Relaxed point defects in ZnAl10O16 (R3m)

Each is one defect in a periodic cell, named by the atoms that it adds and removes. Nearby atoms may have rearranged, and its site needn't be the most stable one. Unless it was free, the lattice is the bulk crystal's, which may come from another functional.

One Al vacancy (Al29O48Zn3, charge -3), loosely relaxed in r2SCAN:
80
Lattice="-2.828 -1.6328 -9.0389 -8.484 -4.8983 0 -8.484 4.8983 0" pbc="T T T"
O -12.572 -2.54 -8.453
O -8.486 0.179 -8.453
O -11.331 -4.681 -8.448
O -15.73 -2.578 -8.448
O -10.098 -2.537 -8.448
O -6.871 -2.538 -8.439
O -4.4 -2.541 -8.444
O -11.316 0.003 -8.449
O -5.655 -0.004 -8.449
O -14.118 0.217 -8.439
O -9.72 2.324 -8.448
O -8.474 -4.892 -8.259
Al -9.835 -4.112 -7.35
Al -16.963 -1.563 -7.35
Al -12.733 -4.093 -7.332
Al -7.123 -4.113 -7.329
Al -11.316 -1.621 -7.332
Al -5.658 -1.628 -7.312
Al -12.723 0.813 -7.312
Al -9.911 0.816 -7.332
Al -7.062 0.807 -7.332
O -9.908 -5.72 -6.397
O -14.133 -3.303 -6.438
O -8.489 -3.236 -6.39
O -15.531 -0.835 -6.39
O -12.704 -0.816 -6.433
O -9.927 -0.791 -6.438
O -7.059 -0.797 -6.433
O -4.26 -0.81 -6.433
O -11.316 1.614 -6.433
O -11.316 -3.263 -6.291
O -5.654 -3.264 -6.275
O -8.484 1.628 -6.291
Al -14.119 -1.661 -5.821
Al -8.498 -1.6 -5.821
Al -2.837 -1.638 -5.819
Al -11.307 -3.269 -4.5
Al -5.663 -3.269 -4.457
Al -8.484 1.639 -4.5
O -14.128 -1.72 -4.006
O -8.554 -1.579 -4.006
O -2.771 -1.6 -4.003
O -7.086 -4.091 -3.911
O -9.88 -4.049 -3.867
O -11.348 -1.634 -3.877
O -5.659 -1.62 -3.917
O -12.717 0.808 -3.917
O -7.09 0.786 -3.877
O -4.22 0.779 -3.876
O -9.919 0.854 -3.876
O -8.447 3.265 -3.867
Al -8.445 -3.283 -2.971
Al -15.55 -0.774 -2.971
Al -12.731 -0.776 -2.973
Al -9.971 -0.77 -2.993
Al -7.038 -0.841 -2.973
Al -4.278 -0.847 -2.969
Al -1.343 -0.775 -2.991
Al -5.653 1.546 -2.993
Al -11.356 1.617 -2.969
O -8.468 -4.889 -1.973
O -11.331 0.01 -1.979
O -5.657 -0.021 -1.979
O -7.394 -2.261 -1.897
O -3.924 -2.265 -1.888
O -14.139 -0.374 -1.897
O -12.824 -2.488 -1.77
O -9.88 -2.345 -1.771
O -8.567 -0.065 -1.769
O -2.75 -0.072 -1.768
O -6.97 2.413 -1.771
O -9.922 2.553 -1.768
Al -11.311 -3.269 -1.214
Al -8.487 1.636 -1.214
Al -14.14 -1.641 -0.621
Al -8.491 -1.628 -0.621
Al -2.825 -1.631 -0.611
Zn -8.437 -4.871 -0.023
Zn -5.652 -0.065 -0.027
Zn -11.366 0.036 -0.027

One Al vacancy (Al29O48Zn3, charge -2, atomic moments summing to 0.9 μB), loosely relaxed in r2SCAN:
80
Lattice="-2.828 -1.6328 -9.0389 -8.484 -4.8983 0 -8.484 4.8983 0" pbc="T T T"
O -11.317 0.002 -8.45
O -5.657 -0.005 -8.45
O -11.328 -4.684 -8.447
O -15.732 -2.573 -8.443
O -12.573 -2.542 -8.448
O -10.095 -2.541 -8.443
O -6.877 -2.546 -8.441
O -4.404 -2.543 -8.442
O -14.127 0.216 -8.441
O -8.488 0.179 -8.448
O -9.721 2.328 -8.446
O -8.487 -4.9 -8.237
Al -12.741 -4.093 -7.327
Al -9.871 -4.095 -7.331
Al -7.096 -4.097 -7.318
Al -16.966 -1.602 -7.331
Al -11.32 -1.617 -7.328
Al -5.658 -1.625 -7.313
Al -12.72 0.811 -7.313
Al -9.916 0.809 -7.327
Al -7.061 0.801 -7.328
O -9.899 -5.715 -6.395
O -14.139 -3.299 -6.436
O -8.489 -3.258 -6.39
O -15.549 -0.825 -6.391
O -12.712 -0.815 -6.434
O -9.926 -0.799 -6.436
O -7.062 -0.805 -6.434
O -4.26 -0.81 -6.434
O -11.316 1.613 -6.434
O -11.322 -3.262 -6.29
O -5.651 -3.263 -6.275
O -8.486 1.623 -6.29
Al -14.124 -1.658 -5.82
Al -8.497 -1.606 -5.82
Al -2.842 -1.641 -5.823
Al -11.308 -3.266 -4.5
Al -5.652 -3.263 -4.463
Al -8.482 1.636 -4.5
O -14.132 -1.705 -4
O -8.543 -1.589 -4.001
O -2.771 -1.6 -4.007
O -9.879 -4.054 -3.876
O -7.076 -4.086 -3.9
O -11.339 -1.633 -3.879
O -5.655 -1.618 -3.913
O -12.713 0.811 -3.913
O -9.913 0.847 -3.879
O -7.084 0.793 -3.879
O -4.222 0.788 -3.879
O -8.45 3.268 -3.876
Al -8.457 -3.284 -2.975
Al -15.557 -0.783 -2.975
Al -12.717 -0.779 -2.985
Al -9.965 -0.773 -2.995
Al -7.034 -0.827 -2.985
Al -4.273 -0.832 -2.983
Al -1.347 -0.778 -2.993
Al -11.341 1.614 -2.983
Al -5.652 1.553 -2.995
O -8.465 -4.887 -1.977
O -11.327 0.012 -1.981
O -5.653 -0.02 -1.981
O -7.389 -2.258 -1.894
O -3.923 -2.265 -1.9
O -14.134 -0.37 -1.894
O -12.826 -2.475 -1.771
O -9.868 -2.35 -1.773
O -8.557 -0.073 -1.77
O -2.755 -0.078 -1.774
O -6.968 2.426 -1.772
O -9.929 2.551 -1.774
Al -11.311 -3.268 -1.217
Al -8.486 1.635 -1.217
Al -14.14 -1.649 -0.613
Al -8.498 -1.624 -0.613
Al -2.82 -1.628 -0.609
Zn -8.448 -4.877 -0.027
Zn -5.654 -0.057 -0.032
Zn -11.36 0.03 -0.032

One interstitial O atom (Al30O49Zn3, charge -2), loosely relaxed in r2SCAN:
82
Lattice="-2.828 -1.6328 -9.0389 -8.484 -4.8983 0 -8.484 4.8983 0" pbc="T T T"
Zn -8.49 -1.634 -9.001
Zn -2.844 -1.613 -9.003
O -8.52 -4.876 -8.451
O -15.756 -2.551 -8.521
O -11.284 0.033 -8.478
O -8.499 0.219 -8.47
O -9.724 2.354 -8.481
O -11.336 -4.675 -8.407
O -6.901 -2.555 -8.412
O -12.554 -2.524 -8.436
O -10.085 -2.536 -8.39
O -4.423 -2.541 -8.395
O -5.666 -0.021 -8.44
O -14.132 0.212 -8.441
Al -16.982 -1.612 -7.358
Al -7.075 0.82 -7.352
Al -12.773 -4.072 -7.292
Al -9.915 -4.08 -7.253
Al -11.314 -1.599 -7.295
Al -5.677 -1.623 -7.254
Al -15.582 0.797 -7.3
Al -12.712 0.825 -7.298
Al -9.914 0.823 -7.332
O -14.197 -3.246 -6.51
O -15.58 -0.85 -6.519
O -12.685 -0.775 -6.458
O -9.904 -5.717 -6.418
O -8.503 -3.274 -6.401
O -9.903 -0.785 -6.431
O -7.091 -0.796 -6.415
O -4.272 -0.805 -6.398
O -11.299 1.64 -6.436
O -11.356 -3.255 -6.265
O -5.684 -3.279 -6.273
O -8.488 1.649 -6.305
Al -14.111 -1.597 -5.752
Al -8.508 -1.628 -5.76
Al -2.848 -1.631 -5.759
Al -11.568 -3.188 -4.458
Al -14.22 1.417 -4.47
Al -8.409 1.696 -4.509
O -13.285 -2.353 -4.289
O -14.35 -0.473 -4.32
O -11.117 -1.543 -3.914
O -8.505 -1.522 -3.905
O -7.023 0.816 -3.874
O -12.565 0.99 -3.922
O -11.24 3.229 -3.906
O -8.47 3.34 -3.878
O -10.066 -3.993 -3.807
O -7.351 -3.778 -3.818
O -5.685 -1.787 -3.811
O -4.147 0.456 -3.817
O -9.794 0.896 -3.829
Al -12.684 -0.752 -3.438
Al -15.654 -0.542 -3.059
Al -7.014 -0.828 -2.986
Al -1.411 -0.729 -2.988
Al -5.496 1.438 -3.039
Al -8.693 -3.202 -2.93
Al -4.313 -0.996 -2.931
Al -9.907 -0.694 -2.946
Al -11.223 1.601 -2.948
O -11.305 0.03 -1.984
O -8.561 -4.839 -1.935
O -5.665 -0.075 -1.93
O -6.924 2.55 -1.863
O -12.828 -2.495 -1.772
O -14.212 -0.051 -1.8
O -9.819 -2.342 -1.707
O -7.207 -2.326 -1.684
O -2.801 -0.153 -1.688
O -8.472 -0.083 -1.735
O -12.607 2.494 -1.711
O -9.975 2.529 -1.737
Al -11.325 -3.291 -1.202
Al -5.696 -3.239 -1.213
Al -8.426 1.682 -1.248
Al -14.129 -1.62 -0.679
Al -8.482 -1.597 -0.535
Al -2.808 -1.622 -0.539
Zn -11.325 0.006 -0.02

One interstitial O atom (Al30O49Zn3, charge -1, atomic moments summing to 0.9 μB), loosely relaxed in r2SCAN:
82
Lattice="-2.828 -1.6328 -9.0389 -8.484 -4.8983 0 -8.484 4.8983 0" pbc="T T T"
Zn -8.49 -1.635 -8.997
Zn -2.849 -1.609 -8.997
O -8.52 -4.873 -8.458
O -15.754 -2.547 -8.502
O -11.288 0.032 -8.479
O -5.668 -0.016 -8.456
O -8.498 0.219 -8.477
O -9.731 2.356 -8.478
O -11.331 -4.674 -8.418
O -12.553 -2.529 -8.446
O -10.084 -2.536 -8.407
O -6.9 -2.549 -8.418
O -4.427 -2.539 -8.407
O -14.137 0.217 -8.447
Al -16.988 -1.61 -7.353
Al -7.076 0.816 -7.352
Al -12.766 -4.075 -7.308
Al -9.909 -4.077 -7.272
Al -7.1 -4.093 -7.31
Al -11.316 -1.599 -7.309
Al -5.673 -1.618 -7.27
Al -12.715 0.823 -7.309
Al -9.916 0.824 -7.326
O -14.188 -3.259 -6.514
O -15.589 -0.833 -6.517
O -12.697 -0.781 -6.467
O -9.902 -5.71 -6.424
O -8.5 -3.274 -6.408
O -9.909 -0.787 -6.433
O -7.084 -0.794 -6.424
O -4.273 -0.799 -6.407
O -11.308 1.636 -6.433
O -11.351 -3.247 -6.269
O -14.159 1.617 -6.269
O -8.49 1.648 -6.303
Al -14.132 -1.609 -5.826
Al -8.503 -1.625 -5.785
Al -2.846 -1.626 -5.784
Al -11.458 -3.194 -4.476
Al -14.167 1.496 -4.476
Al -8.435 1.68 -4.512
O -13.417 -2.307 -4.257
O -14.384 -0.632 -4.264
O -11.165 -1.565 -3.876
O -8.495 -1.561 -3.925
O -7.048 0.814 -3.864
O -12.609 0.937 -3.875
O -11.272 3.25 -3.924
O -8.49 3.315 -3.865
O -9.998 -4.013 -3.833
O -7.244 -3.858 -3.817
O -5.662 -1.726 -3.833
O -4.153 0.585 -3.817
O -9.825 0.878 -3.836
Al -12.657 -0.758 -3.183
Al -7.018 -0.822 -2.995
Al -9.901 -0.715 -2.953
Al -1.409 -0.74 -2.994
Al -15.67 -0.63 -2.987
Al -5.57 1.468 -2.985
Al -11.242 1.608 -2.953
Al -8.621 -3.225 -2.941
Al -4.292 -0.926 -2.942
O -11.305 0.022 -1.97
O -8.549 -4.847 -1.935
O -5.661 -0.054 -1.935
O -6.925 2.552 -1.862
O -12.822 -2.414 -1.792
O -14.173 -0.074 -1.794
O -9.802 -2.355 -1.73
O -4.128 -2.385 -1.73
O -7.198 -2.341 -1.717
O -8.475 -0.089 -1.747
O -2.814 -0.136 -1.717
O -9.986 2.53 -1.748
Al -11.318 -3.27 -1.214
Al -5.679 -3.24 -1.217
Al -8.448 1.672 -1.245
Al -14.134 -1.611 -0.64
Al -8.482 -1.603 -0.548
Al -2.817 -1.617 -0.549
Zn -11.323 0.011 0

One interstitial Zn atom (Al30O48Zn4, charge +2), relaxed in r2SCAN:
82
Lattice="-2.828 -1.6328 -9.0389 -8.484 -4.8983 0 -8.484 4.8983 0" pbc="T T T"
Zn -11.322 -6.481 -9.033
Zn -14.173 -1.63 -8.989
Zn -8.444 -1.636 -9.035
O -8.491 -4.877 -8.39
O -11.313 -4.662 -8.403
O -15.755 -2.539 -8.395
O -12.555 -2.515 -8.408
O -10.058 -2.514 -8.413
O -6.876 -2.52 -8.371
O -4.398 -2.513 -8.378
O -11.303 0.021 -8.394
O -5.662 0.028 -8.398
O -14.129 0.212 -8.408
O -8.496 0.201 -8.407
O -9.751 2.365 -8.409
Al -11.307 -1.645 -7.382
Al -9.875 0.849 -7.373
Al -12.75 0.856 -7.375
Al -12.743 -4.078 -7.273
Al -9.881 -4.084 -7.268
Al -7.095 -4.059 -7.268
Al -16.963 -1.587 -7.268
Al -5.666 -1.583 -7.252
Al -7.047 0.835 -7.269
O -9.89 -5.706 -6.389
O -14.127 -3.24 -6.387
O -8.501 -3.245 -6.379
O -15.545 -0.781 -6.385
O -7.08 -0.773 -6.37
O -4.255 -0.793 -6.382
O -11.308 -3.226 -6.267
O -12.609 -0.744 -6.29
O -10.014 -0.745 -6.282
O -11.312 1.525 -6.255
O -14.119 1.64 -6.262
O -8.51 1.642 -6.272
Al -14.153 -1.619 -5.745
Al -8.472 -1.621 -5.744
Al -2.832 -1.578 -5.744
Al -11.313 0.013 -5.099
Al -11.313 -3.271 -4.488
Al -14.143 1.63 -4.487
Al -8.486 1.632 -4.493
O -11.313 -1.521 -3.976
O -12.696 0.663 -4.028
O -9.933 0.665 -4.028
O -14.142 -1.625 -3.899
O -8.484 -1.625 -3.897
O -2.83 -1.495 -3.939
O -9.901 -4.028 -3.828
O -5.633 -1.658 -3.831
O -15.533 0.82 -3.839
O -7.099 0.823 -3.834
O -4.244 0.874 -3.829
O -8.508 3.239 -3.829
Al -8.465 -3.307 -2.963
Al -15.618 -0.788 -2.966
Al -7.006 -0.792 -2.967
Al -4.281 -0.76 -2.954
Al -1.378 -0.762 -2.95
Al -5.678 1.593 -2.96
Al -12.73 -0.806 -2.836
Al -9.899 -0.806 -2.833
Zn -11.32 1.669 -2.8
O -8.469 -4.868 -1.944
O -11.316 -0.121 -1.894
O -5.671 0.03 -1.946
O -12.825 -2.372 -1.74
O -9.803 -2.373 -1.74
O -7.196 -2.359 -1.736
O -4.224 -2.281 -1.654
O -14.118 -0.077 -1.737
O -8.511 -0.078 -1.738
O -2.83 -0.089 -1.72
O -6.945 2.541 -1.737
O -9.919 2.618 -1.655
Al -11.315 -3.255 -1.161
Al -5.682 -3.217 -1.152
Al -8.46 1.681 -1.183
Al -14.144 -1.612 -0.543
Al -8.479 -1.622 -0.544
Al -2.833 -1.583 -0.537

One interstitial Al atom (Al31O48Zn3, charge +3), loosely relaxed in r2SCAN:
82
Lattice="-2.828 -1.6328 -9.0389 -8.484 -4.8983 0 -8.484 4.8983 0" pbc="T T T"
Zn -2.848 -1.643 -9.036
O -8.464 -4.886 -8.456
O -11.284 -4.703 -8.462
O -12.519 -2.55 -8.451
O -4.425 -2.553 -8.453
O -15.701 -2.519 -8.462
O -10.033 -2.539 -8.462
O -6.904 -2.54 -8.462
O -11.297 0.006 -8.453
O -5.645 0.012 -8.452
O -14.137 0.191 -8.462
O -8.469 0.231 -8.451
O -9.716 2.377 -8.463
Al -9.906 -4.054 -7.434
Al -7.03 -4.058 -7.432
Al -16.951 -1.653 -7.435
Al -12.736 -4.076 -7.321
Al -11.304 -1.597 -7.319
Al -5.635 -1.599 -7.321
Al -12.687 0.819 -7.321
Al -9.899 0.806 -7.321
Al -7.036 0.807 -7.318
O -14.137 -3.257 -6.433
O -12.715 -0.793 -6.432
O -9.89 -0.816 -6.433
O -7.045 -0.817 -6.432
O -4.22 -0.795 -6.439
O -11.284 1.643 -6.439
O -9.77 -5.639 -6.324
O -8.469 -3.386 -6.318
O -11.268 -3.27 -6.319
O -5.67 -3.273 -6.318
O -15.652 -0.741 -6.318
O -8.467 1.675 -6.319
Al -14.108 -1.632 -5.805
Al -8.468 -1.603 -5.806
Al -2.829 -1.632 -5.804
Al -8.47 -4.89 -5.168
Al -11.298 -3.256 -4.546
Al -5.64 -3.255 -4.545
Al -8.469 1.642 -4.546
O -9.773 -4.133 -4.013
O -7.166 -4.136 -4.013
O -14.141 -1.614 -3.952
O -8.469 -1.642 -3.953
O -2.797 -1.614 -3.954
O -8.467 3.4 -4.013
O -11.274 -1.652 -3.885
O -5.664 -1.652 -3.88
O -12.748 0.821 -3.88
O -4.192 0.82 -3.886
O -9.87 0.859 -3.885
O -7.068 0.86 -3.885
Al -12.648 -0.796 -3.015
Al -9.923 -0.762 -3.018
Al -7.015 -0.759 -3.015
Al -4.285 -0.792 -3.016
Al -11.314 1.585 -3.016
Al -5.622 1.584 -3.018
Al -8.471 -3.249 -2.877
Al -15.534 -0.812 -2.877
Al -1.404 -0.809 -2.883
O -8.47 -4.889 -1.987
O -11.293 0.01 -1.995
O -5.639 0.012 -1.995
O -12.831 -2.37 -1.792
O -9.78 -2.408 -1.792
O -7.157 -2.408 -1.796
O -4.106 -2.369 -1.793
O -14.149 -0.095 -1.796
O -8.469 -0.129 -1.792
O -2.787 -0.095 -1.795
O -9.96 2.534 -1.796
O -6.976 2.532 -1.793
Al -11.32 -3.243 -1.212
Al -5.618 -3.243 -1.245
Al -8.469 1.617 -1.212
Al -14.116 -1.632 -0.591
Al -8.472 -1.611 -0.591
Al -2.818 -1.626 -0.593
Zn -11.262 -0.01 -0.036
Zn -5.641 0.051 -0.035

O in place of one Zn atom (Al30O49Zn2, charge +2), loosely relaxed in r2SCAN:
81
Lattice="-2.828 -1.6328 -9.0389 -8.484 -4.8983 0 -8.484 4.8983 0" pbc="T T T"
O -11.301 -6.42 -9.037
Zn -14.121 -1.652 -9.037
O -11.305 -5.238 -8.645
O -15.748 -2.544 -8.452
O -6.874 -2.54 -8.457
O -11.313 -0.047 -8.465
O -14.1 0.218 -8.464
O -8.53 0.217 -8.458
O -8.478 -4.877 -8.433
O -12.52 -2.722 -8.44
O -10.103 -2.719 -8.438
O -4.44 -2.552 -8.434
O -5.663 0.018 -8.433
O -9.702 2.348 -8.424
Al -11.313 -1.656 -7.32
Al -16.948 -1.596 -7.308
Al -5.673 -1.598 -7.312
Al -15.515 0.821 -7.315
Al -12.686 0.774 -7.299
Al -9.94 0.774 -7.292
Al -7.108 0.821 -7.315
Al -12.887 -4.037 -7.169
Al -9.738 -4.039 -7.167
O -9.905 -5.688 -6.468
O -12.718 -0.864 -6.454
O -9.908 -0.864 -6.45
O -4.233 -0.789 -6.476
O -14.232 -3.242 -6.374
O -8.391 -3.241 -6.374
O -15.567 -0.779 -6.429
O -7.053 -0.779 -6.43
O -11.314 1.602 -6.427
O -11.315 -3.34 -6.323
O -14.105 1.639 -6.303
O -8.517 1.64 -6.303
Al -14.166 -1.595 -5.779
Al -8.456 -1.594 -5.786
Al -11.314 3.25 -5.827
Al -11.323 -3.266 -4.506
Al -5.644 -3.257 -4.513
Al -8.486 1.649 -4.514
O -2.838 -1.627 -3.975
O -9.898 -4.068 -3.906
O -7.055 -4.066 -3.879
O -14.134 -1.617 -3.945
O -11.312 -1.638 -3.883
O -8.483 -1.607 -3.945
O -5.658 -1.627 -3.888
O -12.726 0.818 -3.881
O -9.897 0.83 -3.894
O -7.077 0.838 -3.88
O -4.254 0.824 -3.893
O -8.483 3.283 -3.896
Al -8.48 -3.296 -3.028
Al -15.582 -0.783 -3.004
Al -12.678 -0.782 -2.993
Al -9.952 -0.769 -3.027
Al -7.016 -0.766 -3.024
Al -4.292 -0.783 -3.005
Al -1.389 -0.787 -3.023
Al -11.314 1.585 -3.008
Al -5.659 1.594 -2.998
O -8.493 -4.881 -2.044
O -11.299 0 -1.964
O -5.665 0.006 -1.966
O -12.824 -2.387 -1.779
O -9.776 -2.393 -1.771
O -7.191 -2.387 -1.767
O -4.142 -2.381 -1.788
O -14.138 -0.109 -1.775
O -8.485 -0.077 -1.782
O -2.831 -0.111 -1.795
O -10.012 2.533 -1.802
O -6.964 2.534 -1.789
Al -11.309 -3.266 -1.217
Al -5.658 -3.262 -1.219
Al -8.488 1.689 -1.237
Al -8.484 -1.546 -0.701
Al -14.136 -1.627 -0.634
Al -2.834 -1.628 -0.64
Zn -5.677 -0.017 -0.003

O in place of one Zn atom (Al30O49Zn2, charge -2), loosely relaxed in r2SCAN:
81
Lattice="-2.828 -1.6328 -9.0389 -8.484 -4.8983 0 -8.484 4.8983 0" pbc="T T T"
Zn -8.423 -1.648 -9.034
O -8.438 -4.87 -8.484
O -15.692 -2.539 -8.477
O -12.547 -2.501 -8.455
O -10.042 -2.521 -8.472
O -6.755 -2.509 -8.464
O -8.441 0.186 -8.459
O -11.311 -4.638 -8.397
O -11.307 0.006 -8.408
O -5.636 -0.01 -8.447
O -14.044 0.278 -8.448
O -9.678 2.322 -8.381
O -12.644 2.483 -7.886
Al -9.892 -4.1 -7.358
Al -16.984 -1.618 -7.351
Al -12.699 -4.082 -7.332
Al -11.286 -1.606 -7.332
Al -15.529 0.826 -7.342
Al -9.883 0.838 -7.315
Al -7.036 0.825 -7.34
Al -5.641 -1.558 -7.218
Al -12.65 0.789 -7.184
O -14.128 -3.266 -6.451
O -8.458 -3.262 -6.482
O -15.546 -0.8 -6.476
O -9.853 -5.684 -6.423
O -12.703 -0.831 -6.385
O -9.886 -0.809 -6.439
O -7.065 -0.793 -6.407
O -11.295 -3.206 -6.299
O -4.292 -0.691 -6.267
O -8.418 1.619 -6.295
O -5.673 -3.27 -6.24
O -11.215 1.526 -6.237
Al -2.832 -1.633 -5.96
Al -14.154 -1.639 -5.814
Al -8.486 -1.639 -5.812
Al -11.357 -3.235 -4.535
Al -5.66 -3.248 -4.486
Al -8.488 1.593 -4.53
O -9.939 -4.041 -3.955
O -14.164 -1.626 -3.95
O -2.857 -1.628 -4.024
O -8.479 3.23 -3.961
O -7.06 -4.061 -3.913
O -11.337 -1.628 -3.861
O -8.491 -1.639 -3.949
O -5.682 -1.624 -3.869
O -9.887 0.75 -3.927
O -12.748 0.808 -3.88
O -7.081 0.809 -3.863
O -4.292 0.87 -3.904
Al -4.292 -0.76 -3.058
Al -1.367 -0.777 -3.1
Al -11.298 1.571 -3.091
Al -8.506 -3.342 -3.01
Al -15.645 -0.776 -3.011
Al -12.702 -0.793 -2.966
Al -9.951 -0.798 -2.97
Al -7.048 -0.78 -2.954
Al -5.684 1.595 -2.967
O -8.514 -4.9 -2.143
O -11.327 0.011 -1.98
O -5.659 0.005 -1.968
O -10.063 2.428 -1.961
O -2.91 -0.109 -1.898
O -12.841 -2.39 -1.77
O -9.807 -2.377 -1.786
O -7.191 -2.371 -1.788
O -4.173 -2.395 -1.793
O -14.147 -0.123 -1.79
O -8.504 -0.092 -1.763
O -6.982 2.519 -1.78
Al -11.292 -3.304 -1.222
Al -5.697 -3.277 -1.236
Al -8.545 1.75 -1.178
Al -11.294 3.255 -0.702
Al -8.488 -1.659 -0.558
Al -14.185 -1.606 -0.555
O -9.682 3.953 -0.268
Zn -11.298 0.055 -0.007

O in place of one Zn atom (Al30O49Zn2, charge -4), loosely relaxed in r2SCAN:
81
Lattice="-2.828 -1.6328 -9.0389 -8.484 -4.8983 0 -8.484 4.8983 0" pbc="T T T"
Zn -8.459 -1.637 -8.978
O -11.266 -0.02 -8.483
O -11.289 -4.659 -8.383
O -15.663 -2.542 -8.441
O -12.523 -2.526 -8.444
O -10.05 -2.548 -8.439
O -4.461 -2.512 -8.393
O -16.943 -0.013 -8.438
O -5.59 0.048 -8.371
O -14.123 0.211 -8.44
O -8.444 0.221 -8.419
O -9.655 2.336 -8.446
O -6.929 -2.655 -8.123
Al -16.984 -1.64 -7.365
Al -9.886 0.844 -7.383
Al -12.689 0.86 -7.388
Al -12.691 -4.125 -7.323
Al -9.891 -4.13 -7.325
Al -11.29 -1.612 -7.326
Al -5.614 -1.636 -7.255
Al -7.003 0.806 -7.318
Al -15.54 0.761 -7.209
O -9.876 -0.81 -6.451
O -14.092 -3.271 -6.396
O -8.525 -3.341 -6.352
O -15.55 -0.853 -6.412
O -18.325 -0.826 -6.409
O -12.685 -0.787 -6.447
O -7.031 -0.795 -6.356
O -11.277 1.579 -6.448
O -11.318 -3.239 -6.258
O -4.237 -0.803 -6.339
O -8.452 1.622 -6.317
O -14.051 1.595 -6.196
Al -11.275 3.23 -5.867
Al -8.471 -1.669 -5.839
Al -14.094 -1.625 -5.818
Al -8.471 1.603 -4.565
Al -11.272 -3.288 -4.477
Al -14.005 1.679 -4.451
O -9.786 -4.05 -4.021
O -8.443 -1.654 -3.966
O -14.082 -1.612 -3.963
O -7.055 0.82 -3.986
O -11.144 3.161 -4.049
O -8.344 3.227 -3.98
O -11.269 -1.644 -3.873
O -9.835 0.747 -3.908
O -15.433 0.859 -3.91
O -5.545 -1.613 -3.796
O -12.636 0.821 -3.821
O -4.194 0.842 -3.75
Al -7.03 -0.802 -3.086
Al -9.687 4.08 -3.145
Al -8.434 -3.371 -2.982
Al -15.52 -0.759 -3.009
Al -9.909 -0.828 -2.951
Al -11.198 1.612 -2.981
Al -5.691 1.593 -2.974
Al -12.623 -0.797 -2.947
Al -4.271 -0.635 -2.652
O -16.845 -0.03 -2.113
O -2.374 -0.235 -2.032
O -11.26 -0.001 -1.962
O -5.955 0.053 -2.023
O -9.792 -2.433 -1.779
O -7.164 -2.407 -1.779
O -12.813 -2.29 -1.791
O -8.519 -0.163 -1.788
O -14.076 -0.088 -1.781
O -9.923 2.381 -1.825
O -6.924 2.52 -1.808
O -4.116 -2.342 -1.712
Al -11.323 -3.462 -1.182
Al -5.657 -3.259 -1.193
Al -8.439 1.617 -1.245
O -4.045 0.202 -0.944
Al -8.476 -1.7 -0.563
Al -14.115 -1.611 -0.567
Al -2.883 -1.41 -0.523
Zn -11.267 0.034 -0.005

O in place of one Zn atom (Al30O49Zn2, charge +1, atomic moments summing to 0.9 μB), loosely relaxed in r2SCAN:
81
Lattice="-2.828 -1.6328 -9.0389 -8.484 -4.8983 0 -8.484 4.8983 0" pbc="T T T"
O -11.272 -6.201 -8.881
O -11.317 -4.949 -8.571
O -15.733 -2.558 -8.45
O -6.905 -2.553 -8.457
O -11.311 -0.037 -8.466
O -14.121 0.201 -8.466
O -8.523 0.217 -8.459
O -8.484 -4.893 -8.443
O -12.529 -2.683 -8.447
O -10.093 -2.678 -8.441
O -4.476 -2.567 -8.432
O -5.664 0.01 -8.445
O -9.655 2.323 -8.412
Al -11.316 -1.653 -7.327
Al -16.944 -1.602 -7.3
Al -5.666 -1.614 -7.325
Al -15.534 0.811 -7.322
Al -12.698 0.792 -7.321
Al -9.941 0.774 -7.29
Al -7.088 0.809 -7.315
Al -12.851 -4.072 -7.212
Al -9.773 -4.065 -7.207
O -9.893 -5.701 -6.451
O -12.715 -0.85 -6.458
O -14.198 -3.259 -6.39
O -8.423 -3.264 -6.387
O -9.912 -0.86 -6.447
O -15.562 -0.791 -6.427
O -7.059 -0.797 -6.437
O -4.254 -0.802 -6.446
O -11.317 1.603 -6.432
O -11.317 -3.334 -6.323
O -14.124 1.629 -6.303
O -8.501 1.626 -6.301
Al -14.153 -1.609 -5.793
Al -8.465 -1.615 -5.797
Al -11.317 3.255 -5.837
Al -11.326 -3.27 -4.514
Al -5.644 -3.259 -4.518
Al -8.486 1.637 -4.515
O -14.137 -1.622 -3.951
O -8.482 -1.618 -3.951
O -2.833 -1.631 -3.973
O -9.908 -4.07 -3.91
O -7.05 -4.07 -3.889
O -11.318 -1.64 -3.895
O -5.654 -1.631 -3.889
O -12.723 0.82 -3.883
O -9.896 0.819 -3.892
O -7.079 0.826 -3.882
O -4.254 0.822 -3.893
O -8.482 3.263 -3.894
Al -8.483 -3.324 -3.02
Al -15.602 -0.779 -2.994
Al -12.68 -0.784 -3.002
Al -9.953 -0.784 -3.024
Al -7.016 -0.78 -3.018
Al -4.285 -0.787 -3.006
Al -1.373 -0.784 -3.009
Al -11.31 1.587 -3.005
Al -5.662 1.589 -3.002
O -8.495 -4.888 -2.044
O -11.303 -0.005 -1.972
O -5.662 0.004 -1.972
O -12.818 -2.394 -1.785
O -9.783 -2.383 -1.785
O -7.181 -2.38 -1.782
O -4.145 -2.388 -1.788
O -14.129 -0.115 -1.779
O -8.485 -0.095 -1.776
O -2.841 -0.117 -1.795
O -10.013 2.518 -1.798
O -6.957 2.523 -1.789
Al -11.297 -3.275 -1.224
Al -5.664 -3.267 -1.224
Al -8.487 1.68 -1.238
Al -8.48 -1.584 -0.679
Al -14.12 -1.63 -0.638
Al -2.836 -1.627 -0.623
Zn -11.292 -0.02 -0.007
Zn -5.681 -0.016 -0.012
